Relaxed point defects in AgSbSe (Pnma)

Each is one defect in a periodic cell, named by the atoms that it adds and removes. Nearby atoms may have rearranged, and its site needn't be the most stable one. Unless it was free, the lattice is the bulk crystal's, which may come from another functional.

Se in place of one Ag atom (Ag15Sb16Se17, charge -3), loosely relaxed in r2SCAN+rVV10:
48
Lattice="0 8.5897 -6.3514 0 -8.5897 -6.3514 -12.7042 0 0" pbc="T T T"
Sb -6.211 1.086 -11.683
Se -1.96 1.046 -11.396
Se -8.613 1.082 -10.766
Sb -12.159 1.048 -10.583
Ag -4.133 1.096 -9.894
Ag -4.155 -3.231 -9.828
Ag -8.589 -1.021 -9.193
Ag -8.593 3.189 -9.189
Sb -0.129 -0.991 -8.61
Sb -0.137 3.106 -8.631
Se -4.222 3.242 -8.35
Se -4.16 -5.406 -8.349
Se -4.224 -1.053 -8.346
Sb -0.048 -5.595 -8.246
Se -10.557 -4.284 -8.072
Se -10.552 -0.947 -7.431
Se -10.566 3.084 -7.442
Sb -6.512 -5.376 -7.297
Sb -6.588 -1.077 -7.311
Sb -6.586 3.246 -7.315
Ag -2.105 -1.126 -6.763
Ag -2.102 3.253 -6.763
Ag -2.219 -5.446 -6.584
Ag -2.199 7.542 -6.606
Ag -10.727 -3.124 -5.757
Ag -10.677 1.072 -5.809
Ag -10.729 5.251 -5.758
Sb -6.108 -3.213 -5.404
Sb -6.216 1.086 -5.386
Sb -6.112 5.384 -5.404
Se -2.203 1.062 -5.285
Se -2.231 -3.247 -5.229
Se -2.221 5.367 -5.221
Se -8.462 -3.25 -4.4
Se -8.467 5.417 -4.4
Se -8.545 1.076 -4.27
Sb -12.652 1.08 -4.029
Sb -12.636 -3.087 -3.914
Sb -12.622 5.213 -3.9
Ag -4.18 1.093 -3.594
Ag -4.153 -3.163 -3.476
Ag -8.479 -1.076 -2.805
Ag -8.463 3.237 -2.821
Se -4.166 -1 -1.993
Sb -0.046 -0.866 -1.919
Se -10.564 -2.181 -1.727
Sb -6.518 -1.046 -0.941
Se -11.196 1.063 -0.816

Se in place of one Sb atom (Ag16Sb15Se17, charge -1), loosely relaxed in r2SCAN+rVV10:
48
Lattice="0 8.5897 -6.3514 0 -8.5897 -6.3514 -12.7042 0 0" pbc="T T T"
Sb -5.748 1.057 -11.664
Se -8.473 1.078 -10.932
Ag -4.212 -3.015 -10.052
Se -0.097 1.081 -10.144
Ag -3.752 1.087 -9.553
Ag -8.46 -0.939 -9.342
Ag -8.48 3.081 -9.323
Sb -0.172 -5.331 -8.557
Se -4.327 -5.195 -8.57
Sb -0.066 -1.001 -8.497
Sb -0.069 3.155 -8.496
Se -4.109 -1.124 -8.24
Se -4.111 3.296 -8.25
Se -10.406 -1.073 -7.525
Se -10.417 3.231 -7.506
Se -10.593 -5.512 -7.41
Sb -6.54 -1.068 -7.361
Sb -6.536 3.208 -7.362
Sb -6.521 -5.509 -7.279
Ag -2.291 -5.339 -6.896
Ag -2.289 7.47 -6.841
Ag -2.034 -1.111 -6.607
Ag -2.043 3.22 -6.613
Ag -10.499 -3.262 -6.067
Ag -10.475 5.43 -6.058
Ag -10.547 1.069 -5.987
Se -3.041 -7.514 -5.721
Ag -10.859 -7.515 -5.584
Sb -6.229 -3.256 -5.472
Sb -6.21 5.402 -5.49
Sb -6.159 1.072 -5.414
Se -2.073 -3.322 -5.199
Se -2.059 5.427 -5.192
Se -2.168 1.059 -5.131
Se -8.525 -3.199 -4.303
Se -8.496 1.071 -4.338
Se -8.496 5.335 -4.303
Sb -12.44 -3.292 -4.122
Sb -12.518 1.069 -4.103
Sb -12.423 5.451 -4.12
Ag -4.22 -3.381 -3.696
Ag -4.222 1.09 -3.444
Ag -8.58 -1.058 -2.753
Ag -8.56 3.194 -2.748
Se -4.3 -1.216 -2.21
Sb -0.19 -1.113 -2.195
Se -10.605 -0.917 -1.058
Sb -6.519 -0.948 -0.954

Se in place of one Sb atom (Ag16Sb15Se17, charge -3), loosely relaxed in r2SCAN+rVV10:
48
Lattice="0 8.5897 -6.3514 0 -8.5897 -6.3514 -12.7042 0 0" pbc="T T T"
Ag -11.242 0.951 -11.725
Sb -5.866 1.126 -11.679
Se -8.703 1.109 -11.056
Se -0.728 0.2 -10.504
Ag -4.118 -2.912 -10.132
Ag -3.289 1.26 -9.626
Ag -8.474 -0.685 -9.238
Ag -8.592 2.916 -9.24
Sb -12.208 2.876 -8.827
Se -4.461 -5.17 -8.677
Sb -0.243 -5.488 -8.556
Sb -0.15 -1.247 -8.493
Se -4.093 -1.002 -8.329
Se -3.933 3.285 -8.099
Se -10.478 -0.922 -7.511
Sb -6.485 -0.978 -7.356
Sb -6.468 3.229 -7.444
Se -10.721 -5.53 -7.282
Sb -6.609 -5.433 -7.304
Se -10.201 3.511 -7.248
Ag -2.414 -5.125 -6.973
Ag -1.459 3.2 -7.036
Ag -2.102 -1.124 -6.55
Ag -2.197 7.501 -6.483
Ag -10.531 -3.151 -6.121
Ag -10.521 1.244 -5.966
Se -3.27 -7.36 -5.889
Ag -10.416 5.792 -5.843
Sb -6.184 -3.223 -5.476
Sb -6.215 5.422 -5.488
Sb -6.136 1.166 -5.394
Se -2.128 1.148 -5.219
Se -1.99 5.182 -5.24
Se -2.067 -3.321 -5.106
Se -8.504 -3.274 -4.358
Se -8.467 1.061 -4.289
Se -8.421 5.471 -4.152
Sb -12.388 -3.287 -4.055
Sb -12.538 0.943 -4.087
Sb -12.405 5.227 -4.051
Ag -4.242 -3.466 -3.588
Ag -4.11 1.019 -3.422
Ag -8.599 -1.173 -2.798
Ag -8.736 3.219 -2.728
Sb -0.288 -1.182 -2.171
Se -4.267 -1.231 -2.103
Se -10.655 -0.824 -1.145
Sb -6.554 -0.936 -0.971

Se in place of one Sb atom (Ag16Sb15Se17, charge -2, atomic moments summing to 0.6 μB), loosely relaxed in r2SCAN+rVV10:
48
Lattice="0 8.5897 -6.3514 0 -8.5897 -6.3514 -12.7042 0 0" pbc="T T T"
Ag -11.04 0.867 -11.891
Sb -5.827 1.115 -11.634
Se -8.614 1.126 -11.034
Se -0.42 0.462 -10.414
Ag -4.175 -2.958 -10.065
Ag -3.597 1.141 -9.53
Ag -8.48 -0.815 -9.366
Ag -8.524 3.005 -9.281
Sb -0.008 3.106 -8.654
Se -4.414 -5.185 -8.63
Sb -0.201 -5.463 -8.542
Sb -0.042 -1.192 -8.514
Se -4.078 -1.091 -8.236
Se -4.075 3.343 -8.202
Se -10.371 -1.047 -7.507
Se -10.436 3.319 -7.468
Sb -6.527 -1.01 -7.391
Sb -6.52 3.217 -7.366
Se -10.656 -5.588 -7.316
Sb -6.576 -5.462 -7.282
Ag -2.348 -5.176 -6.944
Ag -1.864 3.289 -6.72
Ag -1.981 -1.089 -6.613
Ag -2.116 7.636 -6.553
Ag -10.5 -3.259 -6.078
Ag -10.539 1.128 -6.016
Ag -10.454 5.531 -6.001
Se -3.205 -7.334 -5.78
Sb -6.2 -3.211 -5.495
Sb -6.201 5.42 -5.48
Sb -6.14 1.099 -5.397
Se -2.086 -3.278 -5.158
Se -2.152 1.118 -5.17
Se -2 5.399 -5.145
Se -8.485 -3.245 -4.321
Se -8.485 1.105 -4.336
Se -8.468 5.383 -4.256
Sb -12.433 -3.266 -4.102
Sb -12.515 1 -4.11
Sb -12.375 5.26 -4.054
Ag -4.244 -3.324 -3.648
Ag -4.171 1.032 -3.418
Ag -8.494 -1.085 -2.823
Ag -8.663 3.219 -2.71
Sb -0.209 -1.14 -2.185
Se -4.197 -1.207 -2.064
Se -10.562 -0.948 -1.175
Sb -6.495 -0.926 -0.954

Se in place of one Sb atom (Ag16Sb15Se17, charge -4, atomic moments summing to 0.6 μB), loosely relaxed in r2SCAN+rVV10:
48
Lattice="0 8.5897 -6.3514 0 -8.5897 -6.3514 -12.7042 0 0" pbc="T T T"
Sb -5.916 1.082 -11.589
Se -0.383 -0.068 -11.21
Se -8.724 1.127 -10.956
Sb -12.461 -2.79 -10.442
Ag -4.182 -2.956 -9.977
Ag -3.718 1.154 -9.435
Ag -8.646 -0.731 -9.185
Ag -8.578 2.95 -9.143
Sb -12.655 2.763 -8.755
Sb -0.223 -5.179 -8.687
Se -4.407 -5.217 -8.558
Sb -12.56 -0.561 -8.554
Se -4.039 -1.096 -8.139
Se -4.022 3.373 -8.091
Se -10.659 -5.474 -7.478
Sb -6.532 -1.045 -7.379
Se -10.488 3.232 -7.364
Sb -6.514 3.242 -7.346
Sb -6.6 -5.458 -7.245
Se -10.315 -1.126 -7.189
Ag -2.25 -5.334 -6.948
Ag -1.669 3.26 -6.784
Ag -1.769 -1.146 -6.717
Ag -2.273 7.555 -6.649
Ag -10.558 5.471 -6.006
Ag -10.569 -3.382 -5.895
Ag -10.989 -7.556 -5.836
Ag -10.469 1.099 -5.799
Se -3.306 -7.359 -5.675
Sb -6.177 -3.237 -5.456
Sb -6.098 1.092 -5.435
Sb -6.218 5.423 -5.425
Se -2.057 -3.314 -5.202
Se -2.122 1.065 -5.199
Se -2.1 5.279 -5.14
Se -8.452 -3.344 -4.275
Se -8.532 5.529 -4.292
Se -8.36 1.17 -4.223
Sb -12.478 -3.388 -3.986
Sb -12.541 1.102 -4.038
Ag -4.162 -3.388 -3.634
Ag -4.126 1.072 -3.474
Ag -8.476 -1.121 -2.902
Ag -8.616 3.404 -2.758
Sb -0.238 -1.139 -2.221
Se -4.261 -1.187 -2.121
Se -10.546 -1.041 -1.287
Sb -6.539 -0.966 -0.933

One interstitial Ag atom (Ag33Sb32Se32, charge +1), relaxed in r2SCAN+rVV10:
97
Lattice="0 8.5897 12.7028 0 8.5897 -12.7028 -12.7042 8.5897 0" pbc="T T T"
Se -2.138 9.671 -11.55
Se -8.476 13.973 -10.713
Sb -12.53 18.265 -10.436
Ag -4.16 9.67 -9.856
Ag -8.584 16.087 -9.188
Sb -0.242 7.485 -8.562
Se -4.261 11.818 -8.367
Se -10.606 16.111 -7.514
Sb -6.606 11.814 -7.316
Sb -6.577 16.106 -7.309
Ag -2.23 7.491 -6.657
Ag -2.315 11.805 -6.603
Ag -10.516 13.941 -6.047
Ag -10.525 18.27 -6.036
Sb -6.13 9.675 -5.424
Sb -6.13 13.951 -5.423
Se -2.155 9.642 -5.169
Se -2.157 13.978 -5.173
Se -2.124 5.364 -5.146
Se -8.476 9.664 -4.375
Se -8.479 13.957 -4.378
Se -8.475 18.255 -4.387
Sb -12.474 13.965 -4.117
Sb -12.507 18.271 -4.142
Sb -12.511 22.531 -4.139
Ag -4.149 5.399 -3.464
Ag -4.185 9.685 -3.487
Ag -4.181 13.957 -3.487
Ag -8.506 11.811 -2.895
Ag -8.524 16.102 -2.901
Ag -8.551 20.399 -2.896
Sb -0.258 7.539 -2.259
Sb -0.234 3.22 -2.227
Sb -0.259 11.809 -2.235
Se -4.253 7.547 -1.984
Se -4.246 11.82 -1.975
Se -4.254 16.089 -1.981
Se -10.597 16.23 -1.253
Se -10.565 11.81 -1.203
Se -10.597 20.406 -1.235
Sb -6.608 20.401 -0.953
Sb -6.601 7.519 -0.943
Sb -6.592 11.814 -0.939
Sb -6.603 16.108 -0.943
Ag -2.236 3.217 -0.347
Ag -2.209 7.533 -0.323
Ag -2.206 11.81 -0.304
Ag -2.21 16.098 -0.322
Ag -10.582 9.477 0.212
Ag -10.564 14.147 0.208
Ag -10.519 18.324 0.338
Ag -10.516 22.491 0.338
Sb -6.131 5.367 0.933
Sb -6.131 18.256 0.933
Sb -6.151 9.666 0.954
Sb -6.153 13.957 0.953
Se -2.137 5.365 1.145
Se -2.135 9.663 1.185
Se -2.135 13.964 1.18
Ag -10.517 11.814 1.693
Se -8.516 9.659 1.998
Se -8.514 13.959 2.004
Se -8.477 18.24 1.988
Sb -12.493 18.271 2.232
Sb -12.495 22.54 2.228
Sb -12.53 13.955 2.258
Ag -4.158 5.378 2.843
Ag -4.173 9.674 2.858
Ag -4.173 13.964 2.854
Ag -8.58 16.128 3.514
Ag -8.562 20.401 3.454
Ag -8.456 11.8 3.616
Sb -0.237 7.552 4.141
Sb -0.24 11.816 4.136
Sb -0.323 3.228 4.185
Se -4.234 7.519 4.341
Se -4.233 16.114 4.341
Se -4.197 11.819 4.355
Se -10.581 20.403 5.145
Se -10.635 11.816 5.153
Se -10.603 16.107 5.19
Sb -6.576 16.111 5.394
Sb -6.506 11.816 5.462
Ag -2.228 7.537 6.042
Ag -2.197 11.812 6.063
Ag -10.534 13.953 6.671
Ag -10.51 18.279 6.659
Sb -6.112 9.633 7.312
Sb -6.112 13.995 7.314
Se -2.128 9.668 7.553
Se -8.476 13.955 8.315
Sb -12.477 18.251 8.58
Ag -4.153 9.645 9.237
Ag -8.524 16.107 9.803
Sb -0.263 7.497 10.441
Se -4.266 11.816 10.691
Se -10.601 15.989 11.447
